Relaxed structures: Pnnm FeSe2(010) on R-3m Bi2Se3(0001)

6 cells of FeSe2(010) on 7 of Bi2Se3(0001), with [001] along [10-10]; the film is strained by +1.4% and +0.6% in the plane and −0.2% along its normal. The learned potential PET-MAD placed the film on the substrate, for up to three pairs of terminations. DFT then relaxed up to 6 Å on each side of the interface, with the rest of the substrate held and the rest of the film rigid, and the same atoms of each slab alone.

The interface (42 Bi, 48 Fe and 159 Se atoms), relaxed in r2SCAN+rVV10:
249
Lattice="0 7.1838 0 -14.5165 -3.5919 0 0 0 64" pbc="T T F"
Se -14.508 -3.585 6.793
Se -12.434 0.007 6.793
Se -8.287 0.007 6.793
Se -4.139 0.007 6.793
Se -10.361 3.599 6.793
Se -6.213 3.599 6.793
Se -2.066 3.599 6.793
Bi -12.436 -2.388 8.332
Bi -14.51 1.204 8.332
Bi -10.363 1.204 8.332
Bi -6.215 1.204 8.332
Bi -2.067 1.204 8.332
Bi -8.289 4.795 8.332
Bi -4.141 4.795 8.332
Se -14.511 -1.194 10.268
Se -10.364 -1.194 10.268
Se -6.216 -1.194 10.268
Se -12.438 2.398 10.268
Se -8.29 2.398 10.268
Se -4.142 2.398 10.268
Se -2.069 5.99 10.268
Bi -12.443 0 12.187
Bi -8.295 0 12.187
Bi -4.148 0 12.187
Bi 0 0 12.187
Bi -10.369 3.592 12.187
Bi -6.221 3.592 12.187
Bi -2.074 3.592 12.187
Se -12.443 -2.395 13.746
Se -10.369 1.197 13.746
Se -6.221 1.197 13.746
Se -2.074 1.197 13.746
Se -8.295 4.789 13.746
Se -4.148 4.789 13.746
Se 0 4.789 13.746
Se -10.369 -1.197 16.493
Se -6.221 -1.197 16.493
Se -12.443 2.395 16.493
Se -8.295 2.395 16.493
Se -4.148 2.395 16.493
Se 0 2.395 16.493
Se -2.074 5.987 16.493
Bi -12.443 0 18.052
Bi -8.295 0 18.052
Bi -4.148 0 18.052
Bi 0 0 18.052
Bi -10.369 3.592 18.052
Bi -6.221 3.592 18.052
Bi -2.074 3.592 18.052
Se -12.443 -2.395 19.987
Se -10.369 1.197 19.987
Se -6.221 1.197 19.987
Se -2.074 1.197 19.987
Se -8.295 4.789 19.987
Se -4.148 4.789 19.987
Se 0 4.789 19.987
Bi -10.369 -1.197 21.922
Bi -6.221 -1.197 21.922
Bi -12.443 2.395 21.922
Bi -8.295 2.395 21.922
Bi -4.148 2.395 21.922
Bi 0 2.395 21.922
Bi -2.074 5.987 21.922
Se -12.443 0 23.481
Se -8.295 0 23.481
Se -4.148 0 23.481
Se 0 0 23.481
Se -10.369 3.592 23.481
Se -6.221 3.592 23.481
Se -2.074 3.592 23.481
Se -12.443 -2.395 26.228
Se -10.369 1.197 26.228
Se -6.221 1.197 26.228
Se -2.074 1.197 26.228
Se -8.295 4.789 26.228
Se -4.148 4.789 26.228
Se 0 4.789 26.228
Bi -10.369 -1.197 27.787
Bi -6.221 -1.197 27.787
Bi -12.443 2.395 27.787
Bi -8.295 2.395 27.787
Bi -4.148 2.395 27.787
Bi 0 2.395 27.787
Bi -2.074 5.987 27.787
Se -12.451 -0.033 29.641
Se -8.291 -0.03 29.645
Se -4.138 -0.005 29.724
Se -6.215 3.607 29.736
Se -2.068 3.579 29.694
Se -0.011 0.023 29.796
Se -10.382 3.623 29.776
Bi -10.377 1.147 31.524
Bi -6.23 1.158 31.59
Bi -4.163 4.783 31.647
Bi -0.009 4.755 31.581
Bi -2.076 1.189 31.713
Bi -8.302 4.806 31.696
Bi -12.439 -2.376 31.752
Se -12.381 2.358 33.061
Se -8.372 2.369 33.057
Se -6.136 -1.191 33.246
Se -4.312 2.394 33.205
Se -1.969 5.966 33.157
Se -10.329 -1.192 33.323
Se -0.083 2.394 33.331
Se -12.869 -3.029 35.727
Se -8.022 0.545 35.713
Se -3.191 0.546 35.722
Se -12.861 0.559 35.717
Se -8.016 4.167 35.723
Se -3.177 4.165 35.722
Fe -14.151 -1.234 36.499
Fe -9.319 -1.236 36.512
Fe -14.148 2.356 36.544
Fe -9.302 2.357 36.538
Fe -4.462 2.358 36.513
Fe -4.478 5.947 36.535
Se -10.761 0.563 37.136
Se -5.927 0.559 37.133
Se -1.089 0.556 37.134
Se -10.761 4.148 37.138
Se -5.924 4.151 37.138
Se -1.086 4.155 37.136
Se -13.187 -1.236 38.554
Se -8.348 -1.237 38.559
Se -13.179 2.355 38.571
Se -8.34 2.355 38.569
Se -3.506 2.355 38.56
Se -3.505 5.947 38.567
Fe -11.812 0.558 39.296
Fe -6.974 0.559 39.295
Fe -2.135 0.56 39.295
Fe -2.135 4.15 39.297
Fe -11.812 4.152 39.296
Fe -6.973 4.151 39.297
Se -10.426 -1.236 40.044
Se -5.588 -1.236 40.047
Se -10.426 2.356 40.047
Se -5.587 2.355 40.045
Se -0.748 2.356 40.043
Se -0.749 5.948 40.048
Se -12.841 -3.035 41.416
Se -12.841 0.557 41.416
Se -8.002 0.557 41.416
Se -3.163 0.557 41.416
Se -8.002 4.149 41.416
Se -3.163 4.149 41.416
Fe -14.228 -1.235 42.162
Fe -9.389 -1.235 42.162
Fe -14.228 2.357 42.162
Fe -9.389 2.357 42.162
Fe -4.551 2.357 42.162
Fe -4.551 5.949 42.162
Se -10.779 0.569 42.908
Se -5.94 0.569 42.908
Se -1.101 0.569 42.908
Se -10.779 4.161 42.908
Se -5.94 4.161 42.908
Se -1.101 4.161 42.908
Se -13.2 -1.228 44.282
Se -8.361 -1.228 44.282
Se -13.2 2.364 44.282
Se -8.361 2.364 44.282
Se -3.523 2.364 44.282
Se -3.523 5.956 44.282
Fe -11.811 0.562 45.029
Fe -6.972 0.562 45.029
Fe -2.133 0.562 45.029
Fe -11.811 4.154 45.029
Fe -6.972 4.154 45.029
Fe -2.133 4.154 45.029
Se -10.424 -1.239 45.775
Se -5.585 -1.239 45.775
Se -10.424 2.353 45.775
Se -5.585 2.353 45.775
Se -0.746 2.353 45.775
Se -0.746 5.945 45.775
Se -12.841 -3.035 47.15
Se -12.841 0.557 47.15
Se -8.002 0.557 47.15
Se -3.163 0.557 47.15
Se -8.002 4.149 47.15
Se -3.163 4.149 47.15
Fe -14.228 -1.235 47.896
Fe -9.389 -1.235 47.896
Fe -14.228 2.357 47.896
Fe -9.389 2.357 47.896
Fe -4.551 2.357 47.896
Fe -4.551 5.949 47.896
Se -10.779 0.569 48.642
Se -5.94 0.569 48.642
Se -1.101 0.569 48.642
Se -10.779 4.161 48.642
Se -5.94 4.161 48.642
Se -1.101 4.161 48.642
Se -13.2 -1.228 50.016
Se -8.361 -1.228 50.016
Se -13.2 2.364 50.016
Se -8.361 2.364 50.016
Se -3.523 2.364 50.016
Se -3.523 5.956 50.016
Fe -11.811 0.562 50.763
Fe -6.972 0.562 50.763
Fe -2.133 0.562 50.763
Fe -11.811 4.154 50.763
Fe -6.972 4.154 50.763
Fe -2.133 4.154 50.763
Se -10.424 -1.239 51.508
Se -5.585 -1.239 51.508
Se -10.424 2.353 51.508
Se -5.585 2.353 51.508
Se -0.746 2.353 51.508
Se -0.746 5.945 51.508
Se -12.845 -3.033 52.877
Se -12.845 0.559 52.877
Se -8.006 0.559 52.877
Se -3.167 0.559 52.877
Se -8.006 4.151 52.877
Se -3.167 4.151 52.877
Fe -14.234 -1.238 53.622
Fe -9.396 -1.238 53.622
Fe -14.234 2.354 53.622
Fe -9.396 2.354 53.622
Fe -4.557 2.354 53.622
Fe -4.557 5.946 53.622
Se -10.764 0.56 54.366
Se -5.925 0.56 54.366
Se -1.086 0.56 54.366
Se -10.764 4.152 54.366
Se -5.925 4.152 54.366
Se -1.086 4.152 54.366
Se -13.197 -1.238 55.803
Se -8.358 -1.238 55.803
Se -13.197 2.354 55.803
Se -8.358 2.354 55.803
Se -3.519 2.354 55.803
Se -3.519 5.946 55.803
Fe -11.713 0.558 56.373
Fe -6.874 0.558 56.373
Fe -2.035 0.558 56.373
Fe -11.713 4.149 56.373
Fe -6.874 4.149 56.373
Fe -2.035 4.149 56.373
Se -10.45 -1.237 57.249
Se -5.612 -1.237 57.249
Se -10.45 2.355 57.249
Se -5.612 2.355 57.249
Se -0.773 2.355 57.249
Se -0.773 5.947 57.249

The strained slab of Pnnm FeSe2(010) alone (48 Fe and 96 Se atoms), relaxed in r2SCAN+rVV10:
144
Lattice="0 7.1838 0 -14.5165 -3.5919 0 0 0 35.84" pbc="T T F"
Se -12.897 -3.03 7.133
Se -12.897 0.562 7.133
Se -8.058 0.562 7.133
Se -3.219 0.562 7.133
Se -8.058 4.154 7.133
Se -3.219 4.154 7.133
Fe -14.15 -1.234 7.996
Fe -9.311 -1.234 7.996
Fe -14.149 2.358 7.996
Fe -9.311 2.358 7.996
Fe -4.472 2.358 7.996
Fe -4.472 5.95 7.996
Se -10.77 0.562 8.592
Se -5.931 0.562 8.592
Se -1.092 0.562 8.592
Se -10.77 4.154 8.592
Se -5.931 4.154 8.592
Se -1.092 4.154 8.592
Se -13.182 -1.234 10.02
Se -8.344 -1.234 10.02
Se -13.183 2.358 10.02
Se -8.344 2.358 10.02
Se -3.505 2.358 10.02
Se -3.505 5.95 10.02
Fe -11.816 0.562 10.751
Fe -6.977 0.562 10.751
Fe -2.138 0.562 10.751
Fe -11.816 4.154 10.751
Fe -6.977 4.154 10.751
Fe -2.138 4.154 10.751
Se -10.429 -1.233 11.503
Se -5.591 -1.233 11.503
Se -10.429 2.359 11.503
Se -5.591 2.359 11.503
Se -0.752 2.359 11.503
Se -0.752 5.95 11.503
Se -12.843 -3.031 12.873
Se -12.843 0.56 12.873
Se -8.004 0.56 12.873
Se -3.165 0.56 12.873
Se -8.004 4.152 12.873
Se -3.165 4.152 12.873
Fe -14.231 -1.231 13.619
Fe -9.392 -1.231 13.619
Fe -14.231 2.36 13.619
Fe -9.392 2.36 13.619
Fe -4.553 2.36 13.619
Fe -4.553 5.952 13.619
Se -10.781 0.573 14.365
Se -5.942 0.573 14.365
Se -1.104 0.573 14.365
Se -10.781 4.165 14.365
Se -5.942 4.165 14.365
Se -1.104 4.165 14.365
Se -13.203 -1.225 15.74
Se -8.364 -1.225 15.74
Se -13.203 2.367 15.74
Se -8.364 2.367 15.74
Se -3.525 2.367 15.74
Se -3.525 5.959 15.74
Fe -11.813 0.565 16.486
Fe -6.974 0.565 16.486
Fe -2.135 0.565 16.486
Fe -11.813 4.157 16.486
Fe -6.974 4.157 16.486
Fe -2.135 4.157 16.486
Se -10.426 -1.235 17.232
Se -5.587 -1.235 17.232
Se -10.426 2.357 17.232
Se -5.587 2.357 17.232
Se -0.748 2.357 17.232
Se -0.748 5.949 17.232
Se -12.843 -3.031 18.607
Se -12.843 0.56 18.607
Se -8.004 0.56 18.607
Se -3.165 0.56 18.607
Se -8.004 4.152 18.607
Se -3.165 4.152 18.607
Fe -14.231 -1.231 19.353
Fe -9.392 -1.231 19.353
Fe -14.231 2.36 19.353
Fe -9.392 2.36 19.353
Fe -4.553 2.36 19.353
Fe -4.553 5.952 19.353
Se -10.781 0.573 20.099
Se -5.942 0.573 20.099
Se -1.104 0.573 20.099
Se -10.781 4.165 20.099
Se -5.942 4.165 20.099
Se -1.104 4.165 20.099
Se -13.203 -1.225 21.474
Se -8.364 -1.225 21.474
Se -13.203 2.367 21.474
Se -8.364 2.367 21.474
Se -3.525 2.367 21.474
Se -3.525 5.959 21.474
Fe -11.813 0.565 22.22
Fe -6.974 0.565 22.22
Fe -2.135 0.565 22.22
Fe -11.813 4.157 22.22
Fe -6.974 4.157 22.22
Fe -2.135 4.157 22.22
Se -10.426 -1.235 22.965
Se -5.587 -1.235 22.965
Se -10.426 2.357 22.965
Se -5.587 2.357 22.965
Se -0.748 2.357 22.965
Se -0.748 5.949 22.965
Se -12.847 -3.029 24.334
Se -12.847 0.562 24.334
Se -8.009 0.562 24.334
Se -3.17 0.562 24.334
Se -8.009 4.154 24.334
Se -3.17 4.154 24.334
Fe -14.237 -1.235 25.079
Fe -9.398 -1.235 25.079
Fe -14.237 2.357 25.079
Fe -9.398 2.357 25.079
Fe -4.559 2.357 25.079
Fe -4.559 5.949 25.079
Se -10.766 0.563 25.823
Se -5.927 0.563 25.823
Se -1.089 0.563 25.823
Se -10.766 4.155 25.823
Se -5.927 4.155 25.823
Se -1.089 4.155 25.823
Se -13.199 -1.234 27.261
Se -8.36 -1.234 27.261
Se -13.199 2.358 27.261
Se -8.36 2.358 27.261
Se -3.521 2.358 27.261
Se -3.521 5.949 27.261
Fe -11.715 0.561 27.83
Fe -6.876 0.561 27.83
Fe -2.037 0.561 27.83
Fe -11.715 4.153 27.83
Fe -6.876 4.153 27.83
Fe -2.037 4.153 27.83
Se -10.453 -1.234 28.707
Se -5.614 -1.234 28.707
Se -10.453 2.358 28.707
Se -5.614 2.358 28.707
Se -0.775 2.358 28.707
Se -0.775 5.95 28.707
